Relaxed structures from a DFT study of the Σ41 (443)[1-10] symmetric tilt grain boundary in fcc Cu

They can include metastable forms and reference structures, such as a clean host or a free molecule. Learned potentials proposed many of the starting structures, and made any amorphous part.

One form of the boundary (Cu100), relaxed in r2SCAN:
100
Lattice="2.5284 0 0 0 16.1895 0 0 0 28.4819" pbc="T T T"
Cu 1.264 15.459 -0.002
Cu 0 1.476 0.157
Cu 1.264 3.571 0.663
Cu 0 5.601 1.371
Cu 1.264 7.847 1.526
Cu 0 10.093 1.666
Cu 1.264 12.31 1.836
Cu 0 14.508 2.001
Cu 1.264 0.529 2.153
Cu 0 2.673 2.49
Cu 1.264 4.601 3.455
Cu 0 6.863 3.51
Cu 1.264 9.162 3.634
Cu 0 11.401 3.816
Cu 1.264 13.586 4.023
Cu 0 15.802 4.127
Cu 1.264 1.879 4.382
Cu 0 3.682 5.634
Cu 1.264 5.959 5.556
Cu 0 8.234 5.571
Cu 1.264 10.538 5.78
Cu 0 12.688 6.075
Cu 0 0.895 6.202
Cu 1.264 14.883 6.153
Cu 0 6.788 7.615
Cu 1.264 8.99 7.565
Cu 1.264 4.593 7.693
Cu 0 2.443 7.987
Cu 1.264 11.777 8.134
Cu 1.264 0.14 8.197
Cu 0 14.053 8.212
Cu 0 9.973 9.386
Cu 1.264 7.707 9.641
Cu 0 5.491 9.745
Cu 1.264 3.306 9.952
Cu 0 1.067 10.134
Cu 0 12.695 10.313
Cu 1.264 14.957 10.258
Cu 1.264 10.768 11.278
Cu 0 8.623 11.615
Cu 1.264 6.414 11.767
Cu 0 4.215 11.932
Cu 1.264 1.998 12.101
Cu 0 15.942 12.242
Cu 1.264 13.696 12.397
Cu 0 11.666 13.105
Cu 1.264 9.571 13.611
Cu 0 7.365 13.77
Cu 1.264 5.152 13.923
Cu 0 2.943 14.086
Cu 1.264 0.73 14.239
Cu 0 14.713 14.398
Cu 1.264 12.618 14.904
Cu 0 10.588 15.612
Cu 1.264 8.342 15.767
Cu 0 6.097 15.907
Cu 1.264 3.88 16.077
Cu 0 1.681 16.242
Cu 1.264 15.661 16.394
Cu 0 13.516 16.731
Cu 1.264 11.589 17.696
Cu 0 9.327 17.751
Cu 1.264 7.028 17.875
Cu 0 4.789 18.057
Cu 1.264 2.604 18.263
Cu 0 0.388 18.368
Cu 1.264 14.311 18.623
Cu 0 7.955 19.812
Cu 1.264 10.231 19.797
Cu 0 12.508 19.875
Cu 1.264 5.652 20.021
Cu 0 3.501 20.316
Cu 1.264 1.306 20.394
Cu 0 15.294 20.443
Cu 1.264 7.2 21.806
Cu 0 9.401 21.856
Cu 1.264 11.596 21.934
Cu 0 13.747 22.228
Cu 1.264 4.413 22.375
Cu 1.264 16.05 22.438
Cu 0 2.136 22.453
Cu 0 6.216 23.627
Cu 1.264 8.483 23.881
Cu 0 10.698 23.986
Cu 1.264 12.883 24.193
Cu 0 15.122 24.375
Cu 1.264 1.232 24.499
Cu 0 3.494 24.554
Cu 1.264 5.422 25.519
Cu 0 7.566 25.856
Cu 1.264 9.776 26.008
Cu 0 11.974 26.173
Cu 1.264 14.192 26.342
Cu 0 0.247 26.483
Cu 1.264 2.494 26.638
Cu 0 4.524 27.346
Cu 1.264 6.619 27.852
Cu 0 8.825 28.011
Cu 1.264 11.038 28.164
Cu 0 13.246 28.327

One form of the boundary (Cu102), relaxed in r2SCAN:
102
Lattice="2.5284 0 0 0 16.1895 0 0 0 28.9078" pbc="T T T"
Cu 0.632 15.519 0.051
Cu 1.896 1.507 0.293
Cu 0.632 3.689 0.617
Cu 1.896 5.728 1.258
Cu 0.632 7.951 1.374
Cu 1.896 10.22 1.55
Cu 0.632 12.42 1.8
Cu 1.896 14.558 2.082
Cu 0.632 0.547 2.22
Cu 1.896 2.803 2.469
Cu 0.632 4.745 3.445
Cu 1.896 6.99 3.409
Cu 0.632 9.253 3.455
Cu 1.896 11.554 3.753
Cu 0.632 13.663 4.159
Cu 1.896 15.836 4.24
Cu 0.632 1.829 4.271
Cu 1.896 9.924 5.445
Cu 0.632 7.741 5.476
Cu 1.896 5.568 5.557
Cu 0.632 3.459 5.964
Cu 1.896 1.159 6.261
Cu 1.896 12.84 6.271
Cu 0.632 15.084 6.308
Cu 0.632 10.897 7.247
Cu 1.896 8.642 7.496
Cu 0.632 6.463 7.634
Cu 1.896 4.325 7.917
Cu 0.632 2.125 8.167
Cu 1.896 16.046 8.342
Cu 0.632 13.823 8.458
Cu 1.896 11.784 9.099
Cu 0.632 9.602 9.424
Cu 1.896 7.424 9.665
Cu 0.632 5.262 9.889
Cu 1.896 3.078 10.118
Cu 0.632 0.867 10.314
Cu 1.896 14.849 10.514
Cu 0.632 12.742 10.953
Cu 1.896 10.572 11.332
Cu 0.632 8.419 11.662
Cu 1.896 6.236 11.873
Cu 0.632 4.047 12.085
Cu 1.896 1.859 12.297
Cu 0.632 15.865 12.508
Cu 1.896 13.713 12.838
Cu 0.632 11.543 13.217
Cu 1.896 9.435 13.657
Cu 0.632 7.227 13.856
Cu 1.896 5.017 14.053
Cu 0.632 2.833 14.281
Cu 1.896 0.67 14.505
Cu 0.632 14.683 14.747
Cu 1.896 12.501 15.071
Cu 0.632 10.462 15.712
Cu 1.896 8.238 15.828
Cu 0.632 5.97 16.004
Cu 1.896 3.77 16.253
Cu 0.632 1.632 16.536
Cu 1.896 15.642 16.674
Cu 0.632 13.387 16.923
Cu 1.896 6.936 17.909
Cu 0.632 9.2 17.863
Cu 1.896 11.445 17.899
Cu 0.632 4.635 18.207
Cu 1.896 2.527 18.613
Cu 0.632 0.354 18.694
Cu 1.896 14.36 18.725
Cu 0.632 6.265 19.899
Cu 1.896 8.448 19.93
Cu 0.632 10.621 20.011
Cu 1.896 12.73 20.417
Cu 0.632 3.35 20.725
Cu 0.632 15.031 20.715
Cu 1.896 1.105 20.761
Cu 1.896 5.292 21.701
Cu 0.632 7.547 21.95
Cu 1.896 9.726 22.088
Cu 0.632 11.864 22.371
Cu 1.896 14.064 22.62
Cu 0.632 0.144 22.796
Cu 1.896 2.367 22.912
Cu 0.632 4.406 23.553
Cu 1.896 6.588 23.877
Cu 0.632 8.765 24.119
Cu 1.896 10.927 24.343
Cu 0.632 13.111 24.571
Cu 1.896 15.322 24.768
Cu 0.632 1.34 24.968
Cu 1.896 3.448 25.407
Cu 0.632 5.618 25.786
Cu 1.896 7.77 26.116
Cu 0.632 9.953 26.327
Cu 1.896 12.142 26.539
Cu 0.632 14.331 26.751
Cu 1.896 0.324 26.962
Cu 0.632 2.477 27.292
Cu 1.896 4.647 27.671
Cu 0.632 6.755 28.11
Cu 1.896 8.962 28.31
Cu 0.632 11.173 28.506
Cu 1.896 13.357 28.735

One form of the boundary (Cu92), relaxed in r2SCAN:
92
Lattice="2.5284 0 0 0 16.1895 0 0 0 26.1088" pbc="T T T"
Cu 0 11.033 0.05
Cu 1.264 13.251 0.281
Cu 0 15.424 0.593
Cu 1.264 1.348 0.976
Cu 0 3.553 1.16
Cu 1.264 5.759 1.344
Cu 0 7.902 1.675
Cu 1.264 10.043 1.992
Cu 0 12.261 2.2
Cu 1.264 14.464 2.49
Cu 0 0.344 3.021
Cu 1.264 2.555 3.139
Cu 0 4.806 3.31
Cu 1.264 6.972 3.618
Cu 0 9.084 4.001
Cu 1.264 11.277 4.121
Cu 0 13.541 4.349
Cu 0 1.589 5.173
Cu 1.264 3.845 5.227
Cu 1.264 15.544 5.178
Cu 0 6.127 5.564
Cu 1.264 8.211 6.078
Cu 0 10.388 6.142
Cu 1.264 12.567 6.155
Cu 1.264 2.293 7.243
Cu 0 4.472 7.23
Cu 0 0.117 7.308
Cu 1.264 14.222 7.822
Cu 0 7.45 8.208
Cu 1.264 9.684 8.212
Cu 0 11.94 8.159
Cu 1.264 5.446 9.036
Cu 0 3.182 9.264
Cu 1.264 0.989 9.385
Cu 0 15.067 9.767
Cu 1.264 12.901 10.075
Cu 0 10.65 10.246
Cu 1.264 8.438 10.364
Cu 0 6.369 10.895
Cu 1.264 4.166 11.185
Cu 0 1.948 11.393
Cu 1.264 15.997 11.71
Cu 0 13.854 12.041
Cu 1.264 11.648 12.226
Cu 0 9.443 12.41
Cu 1.264 7.329 12.792
Cu 0 5.156 13.104
Cu 1.264 2.938 13.335
Cu 0 0.766 13.648
Cu 1.264 14.841 14.03
Cu 0 12.636 14.214
Cu 1.264 10.43 14.399
Cu 0 8.287 14.73
Cu 1.264 6.146 15.047
Cu 0 3.929 15.254
Cu 1.264 1.725 15.545
Cu 0 15.846 16.076
Cu 1.264 13.635 16.194
Cu 0 11.383 16.364
Cu 1.264 9.217 16.672
Cu 0 7.106 17.055
Cu 1.264 4.912 17.175
Cu 0 2.648 17.403
Cu 1.264 0.645 18.232
Cu 0 14.601 18.228
Cu 1.264 12.344 18.281
Cu 0 10.062 18.618
Cu 1.264 7.978 19.132
Cu 1.264 3.623 19.21
Cu 0 5.801 19.197
Cu 0 11.717 20.284
Cu 1.264 13.896 20.298
Cu 0 16.073 20.362
Cu 1.264 1.968 20.876
Cu 0 4.249 21.213
Cu 1.264 6.506 21.266
Cu 0 8.74 21.262
Cu 1.264 10.743 22.091
Cu 0 13.007 22.319
Cu 1.264 15.2 22.439
Cu 0 1.122 22.822
Cu 1.264 3.289 23.13
Cu 0 5.54 23.3
Cu 1.264 7.751 23.418
Cu 0 9.82 23.95
Cu 1.264 12.023 24.24
Cu 0 14.241 24.448
Cu 1.264 0.192 24.764
Cu 0 2.335 25.096
Cu 1.264 4.541 25.28
Cu 0 6.747 25.464
Cu 1.264 8.86 25.846

One form of the boundary (Cu90), relaxed in r2SCAN:
90
Lattice="2.5284 0 0 0 16.1895 0 0 0 25.5487" pbc="T T T"
Cu 0 12.045 0.149
Cu 1.264 14.246 0.397
Cu 0 0.209 0.568
Cu 1.264 2.362 0.765
Cu 0 4.547 0.99
Cu 1.264 6.751 1.218
Cu 0 8.871 1.667
Cu 1.264 11.052 2.031
Cu 0 13.251 2.346
Cu 1.264 15.378 2.652
Cu 0 1.361 2.778
Cu 1.264 3.563 2.958
Cu 0 5.768 3.176
Cu 1.264 7.906 3.555
Cu 0 10.07 3.921
Cu 1.264 12.273 4.234
Cu 1.264 0.349 4.838
Cu 0 14.347 4.763
Cu 0 2.564 4.922
Cu 1.264 4.812 5.113
Cu 0 6.966 5.473
Cu 1.264 9.094 5.828
Cu 0 11.351 6.094
Cu 1.264 1.612 6.95
Cu 0 15.577 6.949
Cu 0 3.841 6.999
Cu 1.264 13.35 6.964
Cu 1.264 6.101 7.401
Cu 0 8.182 7.849
Cu 1.264 10.366 7.899
Cu 0 2.251 9.014
Cu 1.264 4.396 8.995
Cu 1.264 0.093 9.059
Cu 0 14.105 9.129
Cu 1.264 11.998 9.601
Cu 1.264 7.413 9.949
Cu 0 9.679 9.896
Cu 0 5.403 10.759
Cu 1.264 3.146 11.032
Cu 0 0.969 11.14
Cu 1.264 14.999 11.253
Cu 0 12.872 11.555
Cu 1.264 10.67 11.809
Cu 0 8.424 12.022
Cu 1.264 6.349 12.583
Cu 0 4.144 12.923
Cu 1.264 1.943 13.171
Cu 0 15.98 13.342
Cu 1.264 13.828 13.54
Cu 0 11.642 13.764
Cu 1.264 9.439 13.992
Cu 0 7.318 14.441
Cu 1.264 5.138 14.805
Cu 0 2.939 15.12
Cu 1.264 0.811 15.426
Cu 0 14.829 15.553
Cu 1.264 12.627 15.732
Cu 0 10.421 15.95
Cu 1.264 8.284 16.33
Cu 0 6.12 16.695
Cu 1.264 3.917 17.008
Cu 0 1.843 17.537
Cu 1.264 15.84 17.612
Cu 0 13.626 17.696
Cu 1.264 11.378 17.887
Cu 0 9.224 18.247
Cu 1.264 7.095 18.602
Cu 0 4.838 18.868
Cu 0 0.612 19.723
Cu 1.264 2.84 19.738
Cu 1.264 14.578 19.724
Cu 0 12.348 19.774
Cu 1.264 10.088 20.176
Cu 0 8.008 20.624
Cu 1.264 5.824 20.673
Cu 1.264 11.793 21.77
Cu 0 13.938 21.788
Cu 1.264 16.096 21.834
Cu 0 2.084 21.903
Cu 1.264 4.192 22.375
Cu 0 6.51 22.671
Cu 1.264 8.776 22.723
Cu 0 10.786 23.533
Cu 1.264 13.043 23.806
Cu 0 15.22 23.915
Cu 1.264 1.19 24.027
Cu 0 3.317 24.329
Cu 1.264 5.52 24.584
Cu 0 7.765 24.797
Cu 1.264 9.84 25.357

The cleaved cell (Cu100), relaxed in r2SCAN:
100
Lattice="2.5284 0 0 0 16.1895 0 0 0 41.4819" pbc="T T F"
Cu 1.265 8.673 6.967
Cu 0.001 6.56 7.193
Cu 1.265 4.413 7.429
Cu 0.001 2.245 7.654
Cu 1.265 0.068 7.892
Cu 0.001 14.081 8.145
Cu 1.265 11.913 8.407
Cu 0.001 9.792 8.754
Cu 1.265 7.602 9.151
Cu 0.001 5.407 9.38
Cu 1.265 3.217 9.603
Cu 0.001 1.031 9.834
Cu 1.265 15.033 10.079
Cu 0.001 12.845 10.346
Cu 1.265 10.694 10.713
Cu 0.001 8.574 11.1
Cu 1.265 6.389 11.341
Cu 0.001 4.196 11.562
Cu 1.265 2.006 11.789
Cu 0.001 16.007 12.025
Cu 1.265 13.815 12.281
Cu 0.001 11.657 12.629
Cu 1.265 9.555 13.086
Cu 0.001 7.369 13.312
Cu 1.265 5.171 13.527
Cu 0.001 2.982 13.754
Cu 1.265 0.798 13.982
Cu 0.001 14.794 14.208
Cu 1.265 12.614 14.527
Cu 0.001 10.554 15.101
Cu 1.265 8.348 15.298
Cu 0.001 6.131 15.49
Cu 1.265 3.936 15.723
Cu 0.001 1.763 15.954
Cu 1.265 15.746 16.148
Cu 0.001 13.551 16.397
Cu 1.265 11.564 17.181
Cu 0.001 9.333 17.281
Cu 1.265 7.064 17.447
Cu 0.001 4.855 17.684
Cu 1.265 2.702 17.965
Cu 0.001 0.501 18.082
Cu 1.265 14.405 18.281
Cu 1.265 10.27 19.318
Cu 0.001 7.996 19.371
Cu 0.001 12.529 19.384
Cu 1.265 5.694 19.642
Cu 0.001 3.571 20.024
Cu 1.265 1.386 20.102
Cu 0.001 15.373 20.108
Cu 1.265 7.278 21.374
Cu 0.001 9.481 21.38
Cu 1.265 11.666 21.458
Cu 0.001 13.789 21.84
Cu 1.265 4.435 22.098
Cu 1.265 16.091 22.111
Cu 0.001 2.175 22.164
Cu 0.001 6.31 23.201
Cu 1.265 8.596 23.4
Cu 0.001 10.797 23.517
Cu 1.265 12.95 23.798
Cu 0.001 15.159 24.035
Cu 1.265 1.238 24.201
Cu 0.001 3.469 24.301
Cu 1.265 5.456 25.085
Cu 0.001 7.651 25.334
Cu 1.265 9.858 25.528
Cu 0.001 12.031 25.759
Cu 1.265 14.226 25.992
Cu 0.001 0.253 26.184
Cu 1.265 2.459 26.381
Cu 0.001 4.519 26.955
Cu 1.265 6.699 27.274
Cu 0.001 8.893 27.5
Cu 1.265 11.077 27.728
Cu 0.001 13.265 27.955
Cu 1.265 15.464 28.17
Cu 0.001 1.46 28.396
Cu 1.265 3.562 28.853
Cu 0.001 5.721 29.201
Cu 1.265 7.912 29.457
Cu 0.001 10.101 29.693
Cu 1.265 12.291 29.919
Cu 0.001 14.484 30.141
Cu 1.265 0.48 30.382
Cu 0.001 2.599 30.769
Cu 1.265 4.75 31.136
Cu 0.001 6.938 31.403
Cu 1.265 9.126 31.648
Cu 0.001 11.312 31.879
Cu 1.265 13.502 32.102
Cu 0.001 15.696 32.331
Cu 1.265 1.698 32.728
Cu 0.001 3.818 33.075
Cu 1.265 5.986 33.337
Cu 0.001 8.163 33.59
Cu 1.265 10.34 33.828
Cu 0.001 12.508 34.053
Cu 1.265 14.655 34.289
Cu 0.001 0.578 34.515
